Relaxed structures: Fm-3m Yb(111) on Im-3m W(111)

4 cells of Yb(111) on 3 of W(111), with [1-10] along [1-21]; the film is strained by +2.3% and +2.3% in the plane and −0.8% along its normal. The learned potential PET-MAD placed the film on the substrate, for up to three pairs of terminations. DFT then relaxed up to 6 Å on each side of the interface, with the rest of the substrate held and the rest of the film rigid, and the same atoms of each slab alone.

The interface (W39Yb16), relaxed in r2SCAN+rVV10:
55
Lattice="0 7.7376 0 -6.7009 -3.8688 0 0 0 35.84" pbc="T T F"
W -4.463 -0.004 6.807
W -6.696 3.865 6.807
W -2.229 3.865 6.807
W -6.694 1.286 7.537
W -2.227 1.286 7.537
W -4.461 5.154 7.537
W -6.697 -1.295 8.325
W -4.463 2.573 8.325
W -2.229 6.442 8.325
W -4.463 -0.002 9.294
W -6.697 3.867 9.294
W -2.23 3.867 9.294
W -6.698 1.288 10.21
W -2.231 1.288 10.21
W -4.464 5.157 10.21
W -6.699 -1.29 11.12
W -4.465 2.579 11.12
W -2.232 6.447 11.12
W -4.467 0 12.043
W 0 0 12.043
W -2.234 3.869 12.043
W -4.471 -2.582 12.97
W -6.697 1.288 12.97
W -2.233 1.295 12.97
W -2.235 -1.289 13.856
W -4.468 2.579 13.863
W 0 2.58 13.863
W -4.465 0 14.774
W -0.002 -0.002 14.774
W -2.234 3.872 14.775
W -4.494 -2.594 15.699
W -6.675 1.276 15.699
W -2.235 1.32 15.699
W -6.7 -1.288 16.623
W -2.235 -1.289 16.586
W -4.467 2.578 16.629
W -4.376 -0.061 17.367
W -0.104 -0.047 17.364
W -2.228 3.983 17.365
Yb -6.289 1.067 18.968
Yb -2.249 1.761 18.966
Yb -4.873 4.921 18.965
Yb -2.232 -1.289 19.603
Yb -4.468 2.589 21.952
Yb -4.51 -1.099 22.116
Yb -0.942 0.595 22.119
Yb -1.254 4.394 22.119
Yb -3.353 0.651 24.985
Yb -0.002 2.585 24.985
Yb -3.353 4.519 24.985
Yb -0.002 6.454 24.985
Yb -5.584 -3.217 28.123
Yb -2.234 -1.283 28.123
Yb -5.584 0.651 28.123
Yb -2.234 2.586 28.123

The strained slab of Fm-3m Yb(111) alone (Yb16), relaxed in r2SCAN+rVV10:
16
Lattice="0 7.7376 0 -6.7009 -3.8688 0 0 0 23.04" pbc="T T F"
Yb -5.591 -3.208 7.3
Yb -2.241 -1.274 7.3
Yb -5.591 0.66 7.3
Yb -2.241 2.595 7.3
Yb -4.472 -1.27 10.185
Yb -1.121 0.664 10.185
Yb -4.472 2.598 10.185
Yb -1.121 4.533 10.185
Yb -3.354 0.663 13.123
Yb -0.004 2.597 13.123
Yb -3.354 4.532 13.123
Yb -0.004 6.466 13.123
Yb -5.586 -3.205 16.261
Yb -2.235 -1.271 16.261
Yb -5.586 0.664 16.261
Yb -2.235 2.598 16.261
